Relaxed structures from a DFT study of the reaction GeH4(g) + Cl* → H* + GeH3Cl(g) (exchange with a surface group; the two bonds swap partners) at a surface Ge atom on Cl-covered Ge(001)-2×1

They can include metastable forms and reference structures, such as a clean host or a free molecule. Learned potentials proposed many of the starting structures, and made any amorphous part.

A slab (Cl16Ge113H36), relaxed in r2SCAN+rVV10 with the first 64 atoms held:
165
Lattice="16.001 0 0 0 16.001 0 0 0 27.5" pbc="T T F"
H 2 0.829 6
H 6 0.829 6
H 10.001 0.829 6
H 14.001 0.829 6
H 2 3.171 6
H 6 3.171 6
H 10.001 3.171 6
H 14.001 3.171 6
H 2 4.829 6
H 6 4.829 6
H 10.001 4.829 6
H 14.001 4.829 6
H 2 7.171 6
H 6 7.171 6
H 10.001 7.171 6
H 14.001 7.171 6
H 2 8.83 6
H 6 8.83 6
H 10.001 8.83 6
H 14.001 8.83 6
H 2 11.172 6
H 6 11.172 6
H 10.001 11.172 6
H 14.001 11.172 6
H 2 12.83 6
H 6 12.83 6
H 10.001 12.83 6
H 14.001 12.83 6
H 2 15.172 6
H 6 15.172 6
H 10.001 15.172 6
H 14.001 15.172 6
Ge 2 2 7
Ge 6 2 7
Ge 10.001 2 7
Ge 14.001 2 7
Ge 2 6 7
Ge 6 6 7
Ge 10.001 6 7
Ge 14.001 6 7
Ge 2 10.001 7
Ge 6 10.001 7
Ge 10.001 10.001 7
Ge 14.001 10.001 7
Ge 2 14.001 7
Ge 6 14.001 7
Ge 10.001 14.001 7
Ge 14.001 14.001 7
Ge 0 2 8.414
Ge 4 2 8.414
Ge 8.001 2 8.414
Ge 12.001 2 8.414
Ge 0 6 8.414
Ge 4 6 8.414
Ge 8.001 6 8.414
Ge 12.001 6 8.414
Ge 0 10.001 8.414
Ge 4 10.001 8.414
Ge 8.001 10.001 8.414
Ge 12.001 10.001 8.414
Ge 0 14.001 8.414
Ge 4 14.001 8.414
Ge 8.001 14.001 8.414
Ge 12.001 14.001 8.414
Ge 4.027 0 9.823
Ge 7.972 0 9.822
Ge 12.029 0 9.822
Ge 15.974 0 9.823
Ge 4.027 4 9.823
Ge 7.972 4 9.822
Ge 12.028 4 9.822
Ge 15.974 4.001 9.823
Ge 4.027 8.001 9.823
Ge 7.973 8.001 9.823
Ge 12.028 8.001 9.823
Ge 15.973 8.001 9.823
Ge 4.028 12 9.823
Ge 7.973 12.001 9.823
Ge 12.028 12 9.823
Ge 15.974 12.001 9.823
Ge 2 0 11.16
Ge 10 0.001 11.157
Ge 2 4.001 11.16
Ge 10 4 11.157
Ge 2 8.001 11.16
Ge 10 8.002 11.16
Ge 2 12.001 11.16
Ge 10.001 11.999 11.16
Ge 6 0 11.309
Ge 14.001 0 11.309
Ge 6 4.001 11.309
Ge 14.001 4.001 11.309
Ge 6 8.001 11.31
Ge 14 8.001 11.31
Ge 6.001 12 11.31
Ge 14.001 12 11.31
Ge 2 2 12.536
Ge 10 2 12.534
Ge 1.999 6.001 12.536
Ge 10 5.999 12.532
Ge 2 10.001 12.536
Ge 10 10 12.539
Ge 2 14.001 12.537
Ge 10 14.003 12.531
Ge 6 2 12.765
Ge 14.001 2 12.765
Ge 6 6.001 12.766
Ge 14.001 6 12.765
Ge 6.001 10.001 12.768
Ge 13.999 10.001 12.768
Ge 6 14.001 12.765
Ge 14.001 14.001 12.765
Ge 0.089 2 14.078
Ge 3.91 2 14.079
Ge 8.09 2 14.077
Ge 11.911 2 14.076
Ge 0.088 5.999 14.079
Ge 3.911 6 14.079
Ge 8.091 6.001 14.077
Ge 11.909 6 14.075
Ge 0.089 10 14.079
Ge 3.911 10.001 14.08
Ge 8.091 10.001 14.084
Ge 11.91 10.001 14.084
Ge 0.089 14 14.079
Ge 3.911 14 14.08
Ge 8.092 14.002 14.074
Ge 11.909 14.002 14.074
Ge 0.739 -0.001 15.334
Ge 3.261 0 15.335
Ge 8.74 0 15.332
Ge 11.261 0.001 15.332
Ge 0.738 3.999 15.335
Ge 3.26 4 15.335
Ge 8.741 4 15.333
Ge 11.262 4 15.332
Ge 0.739 7.999 15.335
Ge 3.26 8.001 15.334
Ge 8.739 7.997 15.339
Ge 11.264 7.997 15.337
Ge 0.738 12 15.336
Ge 3.261 12.001 15.336
Ge 8.738 12.005 15.336
Ge 11.263 12.006 15.336
Cl 7.968 7.975 17.348
Cl 12.035 7.971 17.345
Cl 7.967 12.025 17.343
Cl 12.031 12.03 17.344
Cl -0.001 0.001 17.353
Cl 4 0.001 17.354
Cl 8.001 0 17.352
Cl 12 0.002 17.351
Cl 0 4 17.355
Cl 3.998 4.002 17.354
Cl 8.003 4 17.353
Cl 12.003 3.995 17.35
Cl 0.003 8.001 17.355
Cl 3.996 8.002 17.355
Cl 0.004 12 17.357
Cl 3.994 12.001 17.357
H 10.084 10.009 18.817
Ge 9.692 9.92 20.28
H 8.284 10.466 20.459
H 9.739 8.469 20.732
H 10.662 10.742 21.116

A slab (Cl15Ge112H33), relaxed in r2SCAN+rVV10 with the first 64 atoms held:
160
Lattice="16.001 0 0 0 16.001 0 0 0 27.5" pbc="T T F"
H 2 0.829 6
H 6 0.829 6
H 10.001 0.829 6
H 14.001 0.829 6
H 2 3.171 6
H 6 3.171 6
H 10.001 3.171 6
H 14.001 3.171 6
H 2 4.829 6
H 6 4.829 6
H 10.001 4.829 6
H 14.001 4.829 6
H 2 7.171 6
H 6 7.171 6
H 10.001 7.171 6
H 14.001 7.171 6
H 2 8.83 6
H 6 8.83 6
H 10.001 8.83 6
H 14.001 8.83 6
H 2 11.172 6
H 6 11.172 6
H 10.001 11.172 6
H 14.001 11.172 6
H 2 12.83 6
H 6 12.83 6
H 10.001 12.83 6
H 14.001 12.83 6
H 2 15.172 6
H 6 15.172 6
H 10.001 15.172 6
H 14.001 15.172 6
Ge 2 2 7
Ge 6 2 7
Ge 10.001 2 7
Ge 14.001 2 7
Ge 2 6 7
Ge 6 6 7
Ge 10.001 6 7
Ge 14.001 6 7
Ge 2 10.001 7
Ge 6 10.001 7
Ge 10.001 10.001 7
Ge 14.001 10.001 7
Ge 2 14.001 7
Ge 6 14.001 7
Ge 10.001 14.001 7
Ge 14.001 14.001 7
Ge 0 2 8.414
Ge 4 2 8.414
Ge 8.001 2 8.414
Ge 12.001 2 8.414
Ge 0 6 8.414
Ge 4 6 8.414
Ge 8.001 6 8.414
Ge 12.001 6 8.414
Ge 0 10.001 8.414
Ge 4 10.001 8.414
Ge 8.001 10.001 8.414
Ge 12.001 10.001 8.414
Ge 0 14.001 8.414
Ge 4 14.001 8.414
Ge 8.001 14.001 8.414
Ge 12.001 14.001 8.414
Ge 4.027 0 9.823
Ge 7.973 0 9.823
Ge 12.026 0 9.824
Ge 15.972 0 9.822
Ge 4.029 4.001 9.824
Ge 7.973 4 9.822
Ge 12.028 4 9.823
Ge 15.972 4.001 9.823
Ge 4.027 8 9.822
Ge 7.974 8 9.822
Ge 12.03 8 9.82
Ge 15.974 8.001 9.822
Ge 4.03 12 9.824
Ge 7.973 12.002 9.822
Ge 12.028 12.002 9.823
Ge 15.973 12 9.823
Ge 1.999 0.001 11.16
Ge 9.998 -0.001 11.163
Ge 2 4.001 11.159
Ge 10 3.998 11.159
Ge 2 8.001 11.158
Ge 10.003 7.999 11.155
Ge 2 12.002 11.159
Ge 10 12 11.158
Ge 6 0 11.31
Ge 14 0 11.309
Ge 6.004 4.002 11.312
Ge 13.999 4.002 11.312
Ge 6 8.001 11.307
Ge 14.001 8.001 11.308
Ge 6.003 11.998 11.313
Ge 13.999 11.999 11.311
Ge 1.999 2.001 12.536
Ge 9.998 2 12.538
Ge 2 6.001 12.534
Ge 10.002 6 12.529
Ge 1.999 10.001 12.534
Ge 10.002 9.999 12.528
Ge 1.998 14.001 12.535
Ge 9.997 13.998 12.538
Ge 6.001 2.001 12.767
Ge 14 2 12.765
Ge 6.01 6.004 12.769
Ge 13.999 6.004 12.767
Ge 6.01 9.996 12.769
Ge 13.999 9.997 12.768
Ge 6 14 12.766
Ge 13.999 14.001 12.765
Ge 0.088 2.001 14.078
Ge 3.91 2.001 14.079
Ge 8.088 2.003 14.085
Ge 11.911 2 14.078
Ge 0.089 6.003 14.079
Ge 3.914 6 14.073
Ge 8.104 6.03 14.079
Ge 11.906 6.007 14.076
Ge 0.089 9.998 14.079
Ge 3.913 10.002 14.074
Ge 8.104 9.971 14.078
Ge 11.904 9.994 14.076
Ge 0.088 14.001 14.078
Ge 3.909 14.002 14.077
Ge 8.087 13.999 14.085
Ge 11.91 14 14.078
Ge 0.738 0 15.334
Ge 3.259 0.001 15.333
Ge 8.741 0 15.337
Ge 11.263 0 15.334
Ge 0.737 4.001 15.334
Ge 3.259 4.003 15.332
Ge 8.741 4.016 15.321
Ge 11.262 4.004 15.328
Ge 0.742 8 15.338
Ge 3.264 8.001 15.327
Ge 11.227 8 15.332
Ge 0.738 12 15.333
Ge 3.259 12.001 15.33
Ge 8.738 11.984 15.32
Ge 11.259 11.997 15.327
Ge 8.723 8.001 15.383
H 8.208 8.001 16.822
Cl 8.011 4.062 17.348
Cl 4.03 8.001 17.341
Cl 12.012 8 17.342
Cl 8.005 11.928 17.347
Cl 11.994 11.996 17.349
Cl -0.001 -0.002 17.354
Cl 3.998 0.003 17.353
Cl 12.003 -0.002 17.353
Cl -0.001 4.002 17.355
Cl 3.996 4.01 17.353
Cl 11.997 4.001 17.351
Cl 0.016 8.001 17.362
Cl 0.001 12.001 17.353
Cl 3.998 11.999 17.352
Cl 8.008 15.999 17.359
